Relaxed point defects in Ni9Al6Si10 (R3m)

Each is one defect in a periodic cell, named by the atoms that it adds and removes. Nearby atoms may have rearranged, and its site needn't be the most stable one. Unless it was free, the lattice is the bulk crystal's, which may come from another functional.

One Ni vacancy (Al42Ni62Si70), relaxed in r2SCAN:
174
Lattice="-9.6873 -3.3558 0 7.7499 -6.7116 0 -7.7499 -2.2372 25.1778" pbc="T T T"
Al -1.937 -7.832 0.682
Al 1.938 -7.832 0.682
Al -7.749 -4.475 0.682
Al -3.874 -4.476 0.681
Al 0 -4.476 0.682
Al 3.875 -4.476 0.682
Al -1.938 -1.12 0.68
Ni -3.875 -8.951 1.593
Ni 0.001 -8.95 1.595
Ni -5.812 -5.595 1.594
Ni -1.937 -5.595 1.595
Ni 1.938 -5.595 1.594
Ni -3.874 -2.239 1.592
Ni 0 -2.238 1.593
Al -3.875 -6.713 2.376
Al 0 -6.712 2.377
Al 3.874 -6.712 2.377
Al -9.687 -3.356 2.377
Al -5.812 -3.356 2.376
Al -1.937 -3.357 2.376
Al 1.937 -3.356 2.376
Ni -5.813 -7.83 3.205
Ni -1.937 -7.829 3.208
Ni 1.937 -7.83 3.207
Ni -7.749 -4.475 3.205
Ni -3.876 -4.475 3.205
Ni 0 -4.475 3.208
Ni -1.937 -1.119 3.202
Si -3.876 -8.949 3.965
Si -0.001 -8.949 3.968
Si -5.813 -5.593 3.966
Si -1.938 -5.592 3.968
Si 1.938 -5.593 3.968
Si -3.875 -2.237 3.965
Si 0 -2.237 3.965
Si -5.811 -7.829 5.507
Si -1.937 -7.827 5.51
Si 1.935 -7.83 5.509
Si -7.749 -4.474 5.507
Si -3.875 -4.474 5.507
Si 0.003 -4.475 5.51
Si -1.937 -1.117 5.503
Ni -3.875 -8.948 6.224
Ni -0.003 -8.95 6.231
Ni -5.812 -5.593 6.228
Ni -1.938 -5.589 6.232
Ni 1.941 -5.594 6.231
Ni -3.875 -2.236 6.224
Ni -0.001 -2.236 6.224
Si -7.749 -6.712 7.091
Si -3.875 -6.71 7.091
Si 0 -6.711 7.094
Si 3.877 -6.713 7.089
Si -9.691 -3.356 7.09
Si -5.814 -3.356 7.092
Si -1.938 -3.352 7.09
Al -3.873 -8.942 8.644
Al -9.68 -5.599 8.644
Al -3.882 -2.241 8.644
Al -0.001 -8.949 8.662
Al -5.811 -5.594 8.66
Al -1.936 -5.593 8.663
Al 1.939 -5.595 8.663
Ni -7.751 -6.712 9.409
Ni -3.874 -6.713 9.409
Ni 0.001 -6.712 9.409
Ni 3.88 -6.713 9.407
Ni -9.69 -3.36 9.407
Ni -5.811 -3.356 9.409
Ni -1.939 -3.351 9.407
Si -5.815 -7.829 10.236
Si -1.933 -7.831 10.233
Si 1.935 -7.826 10.233
Si -11.625 -4.475 10.189
Si -7.748 -4.473 10.237
Si -3.876 -4.478 10.236
Si -0.004 -4.478 10.234
Al -5.766 -10.092 11.713
Al -7.75 -6.714 11.715
Al -3.872 -6.711 11.715
Al 0.001 -6.712 11.717
Al -9.73 -3.383 11.713
Al -5.812 -3.354 11.715
Al -1.938 -3.305 11.713
Ni -5.779 -7.861 12.664
Ni -1.959 -7.864 12.663
Ni -9.704 -7.794 12.663
Ni 1.98 -7.833 12.663
Ni -7.791 -4.487 12.664
Ni -3.864 -4.432 12.664
Al -3.872 -9.044 13.439
Al -7.758 -8.935 13.406
Al 0.016 -8.948 13.406
Al -5.812 -5.593 13.4
Al -1.944 -5.606 13.406
Al -9.771 -5.546 13.437
Al -3.792 -2.188 13.438
Ni -7.769 -6.692 14.237
Ni -3.881 -6.736 14.236
Ni 0 -6.711 14.236
Ni -5.786 -3.347 14.236
Ni -5.836 -10.049 14.262
Ni -11.627 -6.739 14.262
Ni -9.66 -3.343 14.261
Si -9.689 -7.834 15.016
Si -5.829 -7.819 15.015
Si -1.931 -7.829 15.016
Si 1.934 -7.824 15.016
Si -11.625 -4.474 14.958
Si -7.732 -4.464 15.015
Si -3.875 -4.493 15.015
Si -7.75 -6.707 16.538
Si -3.878 -6.712 16.538
Si -0.001 -6.71 16.537
Si -5.81 -3.356 16.537
Si -5.817 -10.063 16.557
Si -11.626 -6.714 16.557
Si -9.684 -3.352 16.557
Ni -9.683 -7.831 17.284
Ni -5.813 -7.824 17.285
Ni -1.94 -7.822 17.284
Ni 1.93 -7.832 17.284
Ni -11.627 -4.473 17.266
Ni -7.747 -4.476 17.285
Ni -3.881 -4.475 17.285
Si -0.007 -8.951 18.132
Si -7.745 -8.95 18.131
Si -3.876 -8.948 18.13
Si -13.564 -5.591 18.13
Si -9.69 -5.592 18.13
Si -5.814 -5.592 18.137
Si -1.94 -5.585 18.132
Al -7.751 -11.187 19.688
Al -9.686 -7.83 19.688
Al -5.812 -7.829 19.689
Al -1.938 -7.828 19.688
Al -11.625 -4.474 19.677
Al -7.749 -4.475 19.689
Al -3.876 -4.474 19.689
Ni -11.625 -8.947 20.496
Ni -7.749 -8.949 20.496
Ni -3.875 -8.949 20.494
Ni -0.002 -8.949 20.496
Ni -13.562 -5.592 20.493
Ni -9.689 -5.592 20.494
Ni -5.813 -5.593 20.501
Si -9.689 -10.067 21.198
Si -5.813 -10.068 21.195
Si -11.626 -6.709 21.194
Si -7.752 -6.711 21.198
Si -3.876 -6.712 21.197
Si -9.69 -3.356 21.194
Si -5.813 -3.354 21.198
Si -11.623 -8.95 22.775
Si -7.749 -8.951 22.775
Si 0.001 -8.95 22.775
Si -3.874 -8.95 22.774
Si -13.562 -5.594 22.774
Si -9.686 -5.595 22.774
Si -5.811 -5.595 22.779
Ni -9.687 -10.069 23.515
Ni -5.812 -10.069 23.514
Ni -11.625 -6.714 23.514
Ni -7.75 -6.714 23.516
Ni -3.874 -6.713 23.515
Ni -9.687 -3.358 23.514
Ni -5.812 -3.357 23.515
Si -7.75 -11.187 24.394
Si -13.563 -7.832 24.393
Si -9.688 -7.832 24.394
Si -5.813 -7.832 24.394
Si -1.938 -7.832 24.393
Si -11.625 -4.476 24.392
Si -7.75 -4.477 24.393
